Relaxed structures from a DFT study of interstitial H in amorphous In-Ga-Zn oxide (In:Ga:Zn = 1:4:1)

They can include metastable forms and reference structures, such as a clean host or a free molecule. Learned potentials proposed many of the starting structures, and made any amorphous part.

A periodic cell (Ga48HIn12O102Zn12, charge +1), relaxed in r2SCAN:
175
Lattice="12.9534 0 0 0 12.9534 0 0 0 12.9534" pbc="T T T"
O 3.667 12.036 0.033
O 12.197 5.294 0.093
O 4.658 5.39 0.099
O 1.746 9.045 0.333
Ga 0.256 10.106 0.382
O 8.828 9.155 0.492
H 6.945 5.748 0.78
O 9.783 6.497 0.759
O 2.683 3.418 0.904
Ga 2.926 5.356 1.079
O 7.13 6.583 1.23
Zn 10.547 8.281 1.309
Zn 7.342 10.022 1.449
O 1.276 0.214 1.567
In 7.217 1.791 1.615
Ga 9.684 12.451 1.634
O 5.961 3.447 1.707
O 10.291 3.679 1.71
O 9.208 1.288 1.846
Zn 5.347 7.206 1.903
In 2.897 11.908 1.929
In 12.483 4.603 1.981
Zn 2.714 8.67 2.015
O 3.527 6.842 2.121
O 0.597 10.733 2.136
O 11.38 0.059 2.169
O 12.745 2.579 2.167
O 8.269 11.519 2.343
In 1.879 2.089 2.433
O 1.465 5.268 2.388
Ga 10.957 1.972 2.46
O 3.783 10.194 2.461
In 9.404 5.347 2.712
O 3.619 0.772 2.786
O 6.345 8.825 2.765
O 11.164 8.889 2.973
Ga 12.921 12.379 2.96
O 1.433 8.064 3.317
O 6.595 0.796 3.382
Zn 6.083 4.418 3.398
O 11.383 5.623 3.443
O 8.91 7.25 3.542
Ga 1.904 6.381 3.783
In 0.027 9.418 3.803
Ga 4.924 1.414 3.871
O 8.007 4.163 3.882
Ga 7.173 7.614 3.938
Ga 7.669 12.288 3.908
O 5.849 6.315 3.962
Zn 4.935 9.869 3.952
O 1.044 0.489 4.075
O 4.755 3.212 4.181
O 11.161 2.032 4.313
O 1.72 3.081 4.293
Ga 10.036 8.501 4.352
O 12.239 11.353 4.433
Zn 0.118 2.079 4.848
O 3.267 5.603 4.801
O 6.545 11.107 4.792
O 9.121 12.75 4.931
Ga 3.206 3.776 5.031
O 9.204 9.985 5.002
Ga 11.908 6.088 5.123
O 4.038 8.427 5.14
Zn 2.566 12.821 5.111
O 3.586 11.1 5.243
O 0.778 6.236 5.362
Ga 4.61 6.704 5.411
O 4.37 0.805 5.569
Ga 10.137 1.258 5.59
O 11.259 7.784 5.557
Ga 8.024 3.819 5.723
O 7.269 8.14 5.692
O 1.027 9.676 5.734
Ga 2.858 9.56 6.047
Ga 7.532 9.939 6.065
Ga 0.094 11.279 6.108
Ga 10.005 11.398 6.071
O 11.392 4.902 6.4
In 5.211 11.903 6.38
O 9.187 2.527 6.484
O 8.487 5.433 6.484
O 6.613 2.949 6.579
O 1.368 12.48 6.643
O 10.844 0.053 6.817
O 12.716 2.082 6.779
O 3.522 3.247 6.759
Ga 5.038 2.043 6.915
O 5.425 6.019 6.915
O 11.521 10.574 6.884
O 5.911 10.05 7.066
Ga 1.329 6.176 7.155
O 8.651 10.857 7.291
O 6.363 0.433 7.438
In 7.229 6.854 7.379
Ga 12.302 3.712 7.518
In 11.693 8.68 7.511
O 1.042 4.432 7.707
O 3.031 6.471 7.676
Ga 0.684 0.776 7.782
In 10.013 5.581 7.91
O 2.902 9.402 7.89
In 7.889 1.783 8.059
O 0.189 7.302 8.092
O 4.235 11.97 8.245
Ga 2.4 3.284 8.274
O 10.118 7.656 8.317
Ga 4.5 5.435 8.5
O 4.429 1.681 8.665
O 7.285 8.453 8.749
Ga 10.958 0.137 8.756
O 12.756 12.478 8.806
O 11.282 4.31 8.94
Ga 6.125 9.868 8.855
O 9.089 0.174 8.967
O 1.491 1.87 8.976
Zn 3.34 7.859 9.049
O 5.986 4.25 9.055
Ga 3.279 10.714 9.087
Ga 8.54 11.366 9.069
Ga 5.516 0.073 9.185
O 8.29 6.123 9.174
O 8.622 3.343 9.313
O 3.474 4.147 9.445
O 11.427 1.789 9.52
O 12.433 9.523 9.626
O 6.772 11.466 9.566
Ga 8.868 8.015 9.686
O 4.738 6.713 9.849
Ga 4.966 2.937 9.886
Ga 0.216 7.858 9.893
O 6.633 1.548 10.005
Ga 7.517 4.684 9.991
O 4.692 9.658 10.049
Ga 10.299 3.153 10.082
O 9.097 9.897 10.113
Ga 12.94 11.232 10.221
O 2.041 11.42 10.215
O 1.954 8.08 10.405
O 10.997 11.894 10.454
Zn 0.24 2.077 10.567
O 4.691 12.698 10.843
O 12.395 6.51 10.877
O 1.206 3.687 11.262
O 9.558 7.416 11.345
Ga 2.91 12.596 11.362
O 9.431 1.659 11.514
O 10.04 4.409 11.46
Ga 7.584 1.453 11.551
O 6.714 5.113 11.604
Ga 5.345 6.477 11.586
Ga 10.695 0.312 11.686
O 2.001 1.179 11.732
O 4.561 2.867 11.713
O 6.759 7.857 11.691
Ga 5.488 9.233 11.733
Ga 0.574 5.314 11.786
In 10.129 10.156 11.86
Ga 10.774 6.049 12.011
O 12.081 1.407 12.111
Ga 2.696 2.885 12.09
Ga 2.477 7.871 12.126
O 0.241 11.48 12.1
O 4.291 7.998 12.396
Ga 5.46 12.187 12.462
O 2.037 6.127 12.55
O 7.518 2.926 12.704
Ga 5.774 3.879 12.832
Ga 8.273 7.484 12.795
O 6.15 10.523 12.825
O 9.899 12.014 12.839
Zn 0.444 0.351 12.874
O 6.782 0.411 12.912
Zn 9.531 3.26 12.929
O 11.647 9.223 12.93

A periodic cell (Ga48HIn12O102Zn12, charge +1), relaxed in HSE06:
175
Lattice="12.9534 0 0 0 12.9534 0 0 0 12.9534" pbc="T T T"
O 3.681 12.052 0.023
O 12.202 5.311 0.112
O 4.658 5.384 0.101
O 1.728 9.03 0.327
Ga 0.249 10.102 0.365
O 8.825 9.153 0.488
H 6.917 5.765 0.761
O 9.782 6.5 0.771
O 2.676 3.421 0.909
Ga 2.925 5.363 1.081
O 7.122 6.586 1.217
Zn 10.547 8.291 1.314
Zn 7.346 10.03 1.451
O 1.287 0.216 1.563
In 7.21 1.773 1.595
Ga 9.69 12.469 1.636
O 5.978 3.435 1.699
O 10.286 3.682 1.722
O 9.202 1.299 1.843
Zn 5.351 7.212 1.926
In 2.927 11.945 1.914
In 12.489 4.608 1.986
Zn 2.702 8.681 2.009
O 3.527 6.851 2.11
O 0.568 10.738 2.111
O 11.377 0.077 2.185
O 12.744 2.594 2.19
O 8.279 11.532 2.344
In 1.875 2.09 2.431
O 1.464 5.279 2.389
Ga 10.953 1.985 2.475
O 3.749 10.221 2.478
In 9.42 5.348 2.727
O 3.629 0.794 2.774
O 6.348 8.832 2.78
Ga 12.927 12.384 2.948
O 11.183 8.848 2.996
O 1.433 8.067 3.322
O 6.594 0.791 3.365
Zn 6.105 4.407 3.395
O 11.39 5.608 3.451
O 8.91 7.246 3.55
Ga 1.897 6.386 3.785
In 0.043 9.436 3.773
Ga 4.931 1.417 3.867
O 8.021 4.184 3.903
Ga 7.178 7.617 3.949
Ga 7.676 12.293 3.909
O 5.853 6.32 3.961
Zn 4.924 9.877 3.952
O 1.058 0.481 4.066
O 4.767 3.212 4.184
O 11.154 2.026 4.324
O 1.736 3.072 4.282
Ga 10.041 8.491 4.366
O 12.259 11.35 4.415
Zn 0.123 2.069 4.841
O 3.264 5.606 4.798
O 6.559 11.117 4.799
O 9.122 12.744 4.941
Ga 3.214 3.777 5.019
O 9.214 9.981 5.006
Ga 11.905 6.088 5.127
O 4.043 8.429 5.146
Zn 2.573 12.823 5.133
O 3.605 11.106 5.263
O 0.772 6.239 5.364
Ga 4.61 6.705 5.404
O 4.389 0.802 5.562
Ga 10.135 1.248 5.599
O 11.224 7.756 5.59
Ga 8.026 3.816 5.737
O 7.285 8.14 5.7
O 1.049 9.687 5.705
Ga 2.869 9.565 6.05
Ga 7.544 9.941 6.063
Ga 0.103 11.268 6.089
Ga 10.008 11.391 6.079
O 11.383 4.905 6.399
In 5.228 11.905 6.385
O 9.171 2.507 6.486
O 8.477 5.427 6.506
O 6.612 2.95 6.591
O 1.347 12.487 6.64
O 3.509 3.23 6.743
O 10.842 0.044 6.824
O 12.71 2.086 6.776
Ga 5.038 2.043 6.911
O 5.413 6.052 6.926
O 11.535 10.556 6.858
O 5.934 10.06 7.067
Ga 1.314 6.176 7.158
O 8.671 10.836 7.301
O 6.371 0.434 7.437
In 7.224 6.856 7.381
Ga 12.286 3.713 7.509
In 11.68 8.679 7.52
O 1.023 4.433 7.702
O 3.012 6.462 7.684
Ga 0.666 0.777 7.781
In 10.014 5.599 7.902
O 2.917 9.408 7.89
In 7.884 1.78 8.065
O 0.179 7.309 8.091
O 4.255 11.965 8.241
Ga 2.387 3.288 8.252
O 10.13 7.651 8.345
Ga 4.489 5.443 8.506
O 4.439 1.679 8.657
Ga 10.952 0.145 8.764
O 7.289 8.444 8.755
O 12.748 12.488 8.817
O 11.249 4.304 8.918
Ga 6.139 9.866 8.852
O 9.087 0.169 8.957
O 1.482 1.877 8.959
Zn 3.317 7.853 9.05
O 5.968 4.256 9.056
Ga 3.298 10.715 9.086
Ga 8.55 11.358 9.073
Ga 5.527 0.073 9.178
O 8.286 6.116 9.165
O 8.601 3.327 9.341
O 3.465 4.139 9.421
O 11.416 1.796 9.526
O 12.441 9.521 9.616
O 6.785 11.461 9.558
Ga 8.866 8.007 9.696
Ga 4.95 2.94 9.876
O 4.717 6.707 9.861
Ga 0.203 7.851 9.893
O 6.631 1.542 10.002
Ga 7.5 4.686 9.98
O 4.709 9.663 10.044
Ga 10.288 3.159 10.079
O 9.1 9.892 10.13
Ga 12.938 11.228 10.211
O 2.057 11.426 10.205
O 1.937 8.069 10.41
O 10.989 11.896 10.453
Zn 0.242 2.082 10.566
O 4.702 12.687 10.833
O 12.392 6.506 10.887
O 1.204 3.69 11.278
Ga 2.925 12.6 11.347
O 9.538 7.386 11.35
Ga 7.587 1.458 11.54
O 9.429 1.647 11.521
O 10.072 4.391 11.475
O 6.701 5.104 11.596
Ga 5.339 6.472 11.591
Ga 10.7 0.314 11.682
O 2.018 1.178 11.728
O 4.551 2.88 11.703
O 6.751 7.85 11.701
Ga 5.486 9.223 11.728
Ga 0.569 5.315 11.798
In 10.111 10.171 11.875
Ga 10.77 6.041 12.026
O 12.096 1.386 12.104
Ga 2.692 2.887 12.098
Ga 2.471 7.865 12.123
O 0.25 11.467 12.08
O 4.281 8 12.382
Ga 5.47 12.181 12.446
O 2.035 6.124 12.552
O 7.513 2.919 12.697
Ga 5.771 3.875 12.829
Ga 8.272 7.481 12.8
O 6.14 10.516 12.821
O 9.918 12.019 12.848
Zn 0.468 0.332 12.855
O 6.784 0.409 12.896
Zn 9.526 3.251 12.936
O 11.629 9.241 12.926

A periodic cell (Ga48HIn12O102Zn12, charge -1), relaxed in r2SCAN:
175
Lattice="12.9534 0 0 0 12.9534 0 0 0 12.9534" pbc="T T T"
O 3.682 12.043 0.045
O 12.194 5.322 0.09
O 4.68 5.423 0.107
Zn 9.194 3.82 0.197
O 1.744 9.019 0.349
Ga 0.273 10.117 0.38
O 8.853 9.252 0.464
O 9.844 6.601 0.739
O 2.66 3.435 0.9
Ga 2.822 5.342 1.104
H 8.159 4.708 1.343
Zn 10.565 8.34 1.305
O 7.105 7.089 1.425
Zn 5.271 6.893 1.481
Zn 7.347 10.038 1.469
O 1.291 0.218 1.575
In 7.228 1.788 1.62
Ga 9.689 12.48 1.632
O 5.849 3.342 1.708
O 10.446 3.635 1.734
O 9.203 1.294 1.918
In 2.906 11.927 1.941
In 12.417 4.585 1.985
O 11.409 0.069 2.133
O 3.496 6.816 2.072
Zn 2.711 8.635 2.052
O 0.575 10.733 2.14
O 12.819 2.568 2.231
O 8.287 11.562 2.346
O 1.402 5.258 2.425
Ga 10.994 1.968 2.455
In 1.908 2.096 2.464
O 3.696 10.196 2.503
In 9.31 5.279 2.697
O 3.64 0.791 2.795
O 11.157 8.879 3
O 6.427 9.21 2.957
Ga 12.93 12.387 2.968
Zn 6.122 4.402 3.347
O 1.398 8.03 3.334
O 6.596 0.812 3.393
O 11.314 5.564 3.493
Ga 7.133 7.628 3.546
O 8.919 7.188 3.557
Ga 1.833 6.351 3.841
In 0.014 9.421 3.804
Ga 4.938 1.44 3.892
O 5.849 6.297 3.862
Ga 7.698 12.324 3.911
O 7.978 4.04 3.951
Zn 4.913 9.881 3.961
O 1.064 0.484 4.087
O 4.787 3.233 4.229
O 11.196 1.999 4.323
O 1.775 3.066 4.343
Ga 9.999 8.441 4.354
O 12.236 11.366 4.437
O 3.256 5.631 4.81
Zn 0.14 2.1 4.853
O 6.586 11.232 4.873
O 9.166 12.749 4.931
O 9.216 9.963 4.98
Ga 3.245 3.808 5.065
O 3.995 8.421 5.107
Zn 2.573 12.815 5.131
Ga 11.83 6.023 5.166
Ga 4.684 6.728 5.293
O 3.596 11.104 5.257
O 0.718 6.172 5.397
O 7.212 8.106 5.51
O 4.361 0.822 5.589
Ga 10.175 1.239 5.608
O 11.22 7.739 5.581
O 1.029 9.687 5.72
Ga 8.02 3.772 5.761
Ga 2.859 9.554 6.042
Ga 7.492 9.884 5.957
Ga 0.074 11.273 6.119
Ga 9.984 11.366 6.062
In 5.229 11.908 6.391
O 9.204 2.484 6.515
O 11.372 4.874 6.503
O 8.503 5.384 6.517
O 6.62 2.917 6.635
O 1.359 12.467 6.652
O 10.877 0.013 6.823
O 12.715 2.083 6.795
O 3.542 3.29 6.804
Ga 5.034 2.041 6.948
O 5.41 6.057 6.867
O 11.507 10.535 6.878
O 5.866 10 7.016
Ga 1.29 6.143 7.183
In 7.253 6.896 7.237
O 8.605 10.814 7.242
O 6.35 0.432 7.467
In 11.64 8.641 7.517
Ga 12.261 3.669 7.624
O 2.986 6.433 7.714
Ga 0.675 0.769 7.783
O 1.004 4.411 7.777
O 2.884 9.392 7.888
In 9.968 5.518 8.008
In 7.899 1.763 8.084
O 0.187 7.318 8.101
O 4.224 11.966 8.242
Ga 2.393 3.288 8.305
Ga 4.498 5.425 8.446
O 10.103 7.613 8.362
O 4.405 1.676 8.693
O 7.282 8.45 8.682
Ga 10.958 0.122 8.764
Ga 6.104 9.841 8.8
O 12.763 12.469 8.815
O 9.086 0.125 8.921
O 1.496 1.852 8.982
O 5.957 4.224 9.004
Zn 3.33 7.843 9.041
Ga 8.509 11.328 9.012
O 11.273 4.296 9.064
Ga 3.279 10.7 9.084
Ga 5.505 0.067 9.193
O 8.22 6.138 9.153
O 8.636 3.373 9.288
O 11.419 1.798 9.481
O 3.466 4.159 9.468
O 6.746 11.439 9.528
O 12.438 9.538 9.636
Ga 8.808 7.996 9.703
O 4.747 6.702 9.803
Ga 4.95 2.946 9.902
Ga 7.481 4.677 9.936
Ga 0.219 7.881 9.896
O 6.632 1.545 10.007
O 4.688 9.637 10.025
O 9.088 9.901 10.077
Ga 10.248 3.107 10.21
Ga 12.941 11.24 10.242
O 2.054 11.417 10.217
O 1.959 8.087 10.415
Zn 0.226 2.075 10.547
O 11.017 11.894 10.47
O 4.688 12.692 10.849
O 12.386 6.539 10.874
O 1.191 3.685 11.255
O 9.422 1.627 11.37
O 9.512 7.464 11.355
Ga 2.908 12.59 11.377
Ga 7.605 1.437 11.546
O 9.972 4.466 11.515
O 6.685 5.07 11.549
Ga 5.394 6.467 11.514
O 6.78 7.849 11.627
Ga 10.684 0.328 11.686
O 2.015 1.184 11.745
O 4.554 2.9 11.728
Ga 5.51 9.217 11.705
Ga 0.541 5.311 11.771
In 10.093 10.164 11.847
Ga 10.756 6.126 12.017
O 12.095 1.401 12.079
Ga 2.694 2.898 12.083
Ga 2.484 7.856 12.135
O 0.302 11.501 12.11
O 4.305 7.976 12.365
O 2.028 6.106 12.527
Ga 5.474 12.178 12.457
O 7.478 2.893 12.684
O 6.152 10.513 12.793
O 9.892 12.046 12.833
Zn 0.446 0.378 12.894
O 6.812 0.384 12.904
Ga 5.801 3.908 12.867
Ga 8.226 7.525 12.916
O 11.66 9.271 12.907

A periodic cell (Ga48HIn12O102Zn12, charge -1), relaxed in HSE06:
175
Lattice="12.9534 0 0 0 12.9534 0 0 0 12.9534" pbc="T T T"
O 3.701 12.063 0.037
O 12.193 5.324 0.103
O 4.688 5.427 0.103
Zn 9.212 3.806 0.204
O 1.724 9.004 0.341
Ga 0.265 10.113 0.365
O 8.849 9.255 0.461
O 9.847 6.611 0.734
O 2.656 3.441 0.908
Ga 2.808 5.348 1.113
Zn 10.566 8.351 1.308
H 8.16 4.726 1.372
O 7.1 7.11 1.428
Zn 5.265 6.894 1.459
Zn 7.347 10.043 1.476
O 1.301 0.216 1.572
In 7.223 1.775 1.606
Ga 9.693 12.496 1.633
O 5.868 3.34 1.7
O 10.447 3.632 1.75
O 9.196 1.302 1.919
In 2.939 11.963 1.925
In 12.41 4.584 1.989
Zn 2.691 8.641 2.044
O 3.491 6.821 2.06
O 0.542 10.734 2.116
O 11.405 0.082 2.151
O 12.818 2.578 2.254
O 8.298 11.572 2.348
O 1.387 5.268 2.428
Ga 10.992 1.972 2.474
In 1.902 2.096 2.462
O 3.65 10.22 2.519
In 9.311 5.274 2.718
O 3.647 0.811 2.783
O 11.174 8.84 3.019
O 6.423 9.216 2.967
Ga 12.937 12.389 2.957
O 1.396 8.031 3.342
O 6.594 0.805 3.377
Zn 6.14 4.395 3.351
O 11.31 5.551 3.498
Ga 7.129 7.63 3.544
O 8.913 7.189 3.555
Ga 1.82 6.351 3.846
In 0.026 9.435 3.778
Ga 4.944 1.441 3.888
O 5.849 6.3 3.867
Ga 7.706 12.329 3.912
O 7.985 4.051 3.978
Zn 4.893 9.875 3.952
O 1.079 0.474 4.078
O 4.795 3.23 4.227
O 11.191 1.992 4.337
O 1.786 3.057 4.332
Ga 9.997 8.432 4.363
O 12.259 11.361 4.421
Zn 0.144 2.086 4.847
O 3.249 5.628 4.806
O 6.605 11.243 4.885
O 9.17 12.743 4.939
O 9.228 9.961 4.983
Ga 3.25 3.804 5.052
O 3.996 8.42 5.114
Ga 11.822 6.022 5.166
Zn 2.581 12.813 5.152
Ga 4.677 6.725 5.287
O 3.613 11.106 5.275
O 0.707 6.175 5.4
O 7.235 8.107 5.516
O 4.38 0.816 5.582
Ga 10.173 1.229 5.618
O 11.184 7.713 5.607
O 1.047 9.694 5.697
Ga 8.02 3.768 5.781
Ga 2.868 9.558 6.045
Ga 7.504 9.886 5.954
Ga 0.084 11.261 6.101
Ga 9.988 11.361 6.069
In 5.247 11.905 6.394
O 9.188 2.464 6.519
O 11.362 4.875 6.498
O 8.491 5.379 6.539
O 6.617 2.915 6.649
O 1.339 12.474 6.649
O 10.875 0.005 6.833
O 12.71 2.086 6.795
O 3.525 3.265 6.786
Ga 5.033 2.036 6.946
O 5.398 6.085 6.875
O 11.522 10.52 6.856
O 5.889 10.006 7.018
Ga 1.274 6.143 7.186
In 7.247 6.9 7.233
O 8.625 10.795 7.251
O 6.356 0.431 7.467
In 11.633 8.639 7.515
Ga 12.246 3.671 7.613
O 2.968 6.425 7.715
Ga 0.661 0.77 7.784
O 0.987 4.412 7.772
O 2.898 9.4 7.889
In 9.971 5.54 7.997
In 7.894 1.756 8.091
O 0.178 7.324 8.101
O 4.244 11.961 8.238
Ga 2.381 3.292 8.285
Ga 4.489 5.436 8.45
O 10.121 7.612 8.384
O 4.416 1.674 8.688
O 7.288 8.441 8.687
Ga 10.955 0.13 8.773
Ga 6.119 9.839 8.798
O 12.759 12.479 8.826
O 9.086 0.121 8.917
O 1.489 1.859 8.968
O 5.941 4.234 9.004
O 11.24 4.288 9.038
Zn 3.305 7.838 9.038
Ga 8.519 11.324 9.014
O 8.224 6.133 9.14
Ga 3.3 10.703 9.086
Ga 5.517 0.067 9.187
O 8.614 3.354 9.309
O 3.459 4.153 9.442
O 11.414 1.804 9.49
O 6.759 11.435 9.519
O 12.448 9.538 9.629
Ga 8.813 7.993 9.706
O 4.726 6.7 9.812
Ga 4.938 2.952 9.892
Ga 7.471 4.681 9.918
Ga 0.206 7.876 9.898
O 6.631 1.542 10.008
O 4.706 9.643 10.023
O 9.093 9.902 10.091
Ga 10.236 3.111 10.205
Ga 12.937 11.237 10.234
O 2.073 11.424 10.211
O 1.944 8.07 10.42
Zn 0.23 2.082 10.549
O 11.013 11.899 10.47
O 4.703 12.684 10.84
O 12.384 6.536 10.886
O 1.193 3.689 11.27
O 9.424 1.622 11.369
O 9.49 7.441 11.355
Ga 2.928 12.597 11.363
Ga 7.609 1.451 11.539
O 9.996 4.453 11.525
O 6.677 5.061 11.533
Ga 5.393 6.462 11.511
O 6.767 7.841 11.643
Ga 10.691 0.334 11.682
O 2.037 1.185 11.743
O 4.547 2.919 11.718
Ga 5.506 9.211 11.704
Ga 0.536 5.31 11.786
In 10.074 10.183 11.862
Ga 10.75 6.122 12.023
O 12.111 1.384 12.076
Ga 2.694 2.904 12.093
Ga 2.479 7.849 12.133
O 0.311 11.488 12.091
O 4.295 7.98 12.359
Ga 5.49 12.178 12.442
O 2.023 6.102 12.533
O 7.486 2.896 12.688
O 6.143 10.51 12.789
O 9.909 12.056 12.84
Zn 0.472 0.358 12.873
O 6.815 0.391 12.892
Ga 5.806 3.911 12.862
Ga 8.229 7.526 12.922
O 11.641 9.29 12.901

A periodic cell (Ga48HIn12O102Zn12, charge +1), relaxed in r2SCAN:
175
Lattice="12.9534 0 0 0 12.9534 0 0 0 12.9534" pbc="T T T"
O 3.666 12.023 0.048
O 12.172 5.314 0.085
O 4.664 5.387 0.068
O 1.788 9.027 0.365
Ga 0.294 10.088 0.392
O 8.886 9.168 0.463
O 9.776 6.493 0.785
O 2.651 3.415 0.918
Ga 2.785 5.322 1.1
Zn 10.577 8.274 1.311
Zn 7.505 10.229 1.275
O 7.163 6.852 1.52
O 1.293 0.207 1.574
In 7.226 1.805 1.624
Zn 5.318 6.58 1.55
Ga 9.731 12.487 1.623
O 5.937 3.439 1.698
O 10.294 3.694 1.718
O 9.234 1.318 1.812
In 2.893 11.861 1.939
In 12.415 4.609 1.976
Zn 2.788 8.611 2.036
O 3.527 6.763 2.077
O 0.65 10.735 2.147
O 11.411 0.078 2.17
O 12.749 2.591 2.167
H 5.691 8.986 2.194
O 1.382 5.283 2.418
O 8.313 11.595 2.358
Ga 10.968 1.99 2.469
In 1.871 2.072 2.462
O 3.85 10.158 2.465
In 9.36 5.368 2.693
O 3.606 0.723 2.842
O 6.419 9.195 2.803
O 11.189 8.893 2.979
Ga 12.94 12.382 2.97
O 1.483 8.069 3.343
O 6.598 0.827 3.388
Zn 6.088 4.399 3.398
O 11.344 5.621 3.457
O 8.946 7.265 3.554
Ga 7.149 7.561 3.588
Ga 1.855 6.366 3.826
In 0.052 9.412 3.806
Ga 4.919 1.415 3.89
O 8.003 4.143 3.87
O 5.812 6.311 3.883
Ga 7.673 12.33 3.923
O 1.033 0.521 4.081
Zn 4.861 10.006 4.104
O 4.742 3.214 4.176
O 11.165 2.045 4.32
O 1.732 3.095 4.311
Ga 10.034 8.52 4.353
O 12.258 11.349 4.424
O 3.256 5.63 4.809
O 6.527 11.188 4.819
Zn 0.118 2.112 4.862
O 9.123 12.775 4.948
Ga 3.216 3.803 5.046
O 9.192 10.008 4.978
Ga 11.861 6.086 5.133
O 4.006 8.458 5.139
Zn 2.56 12.861 5.122
Ga 4.643 6.746 5.337
O 3.559 11.121 5.289
O 0.737 6.232 5.377
O 7.161 8.149 5.461
O 4.367 0.824 5.598
Ga 10.158 1.266 5.606
O 11.235 7.788 5.574
Ga 8.035 3.816 5.713
O 1.005 9.674 5.758
Ga 7.494 9.907 5.986
Ga 2.828 9.556 6.083
Ga 0.07 11.284 6.117
Ga 9.968 11.398 6.085
O 11.376 4.897 6.416
O 8.504 5.442 6.447
In 5.212 11.93 6.423
O 9.203 2.535 6.493
O 6.628 2.928 6.549
O 1.349 12.488 6.638
O 10.849 0.043 6.823
O 12.7 2.083 6.788
O 3.538 3.29 6.78
Ga 5.041 2.07 6.937
O 5.428 6.056 6.862
O 11.494 10.569 6.883
O 5.88 10.028 7.03
Ga 1.313 6.176 7.163
In 7.25 6.921 7.227
O 8.6 10.832 7.264
O 6.361 0.445 7.466
Ga 12.289 3.712 7.531
In 11.67 8.677 7.523
O 1.029 4.431 7.713
O 3.014 6.465 7.679
Ga 0.676 0.779 7.788
In 9.995 5.573 7.922
O 2.885 9.401 7.918
In 7.902 1.768 8.054
O 0.187 7.317 8.094
Ga 2.395 3.298 8.29
O 10.117 7.642 8.349
O 4.232 11.972 8.271
Ga 4.508 5.435 8.438
O 4.419 1.689 8.679
O 7.29 8.448 8.688
Ga 10.959 0.116 8.763
Ga 6.117 9.851 8.819
O 12.762 12.47 8.815
O 9.09 0.138 8.958
O 1.487 1.875 8.978
O 5.964 4.216 8.979
O 11.275 4.305 8.954
O 8.249 6.124 9.116
Zn 3.324 7.84 9.053
Ga 3.288 10.705 9.112
Ga 8.523 11.33 9.05
Ga 5.515 0.083 9.207
O 8.625 3.337 9.291
O 11.42 1.774 9.521
O 3.468 4.176 9.451
O 6.757 11.448 9.549
Ga 8.828 7.974 9.705
O 12.421 9.524 9.652
O 4.764 6.713 9.792
Ga 4.942 2.959 9.894
Ga 7.489 4.676 9.909
Ga 0.204 7.856 9.897
O 6.636 1.546 10.016
O 4.703 9.645 10.044
Ga 10.292 3.14 10.085
O 9.086 9.873 10.106
Ga 0 11.228 10.236
O 2.045 11.414 10.232
O 1.943 8.07 10.416
O 11.011 11.873 10.464
Zn 0.233 2.066 10.572
O 12.366 6.504 10.856
O 4.679 12.708 10.858
O 1.194 3.678 11.269
O 9.497 7.387 11.378
Ga 2.899 12.594 11.382
O 9.429 1.64 11.506
O 10.046 4.386 11.466
O 6.693 5.077 11.524
Ga 5.373 6.463 11.511
Ga 7.584 1.448 11.559
Ga 10.689 0.293 11.686
O 2 1.181 11.747
O 4.563 2.89 11.725
O 6.767 7.833 11.715
Ga 5.497 9.21 11.722
Ga 0.532 5.304 11.763
In 10.172 10.117 11.827
Ga 10.731 6.052 12.004
O 12.075 1.389 12.114
Ga 2.698 2.889 12.094
Ga 2.475 7.849 12.132
O 0.266 11.473 12.12
O 4.292 7.967 12.354
O 2.005 6.104 12.537
Ga 5.451 12.198 12.465
O 7.537 2.921 12.713
Ga 5.838 3.906 12.827
O 6.148 10.526 12.802
O 9.909 11.984 12.841
Zn 0.439 0.351 12.895
O 6.79 0.4 12.926
Zn 9.543 3.248 12.938
Ga 8.209 7.45 12.941
O 11.69 9.203 12.93
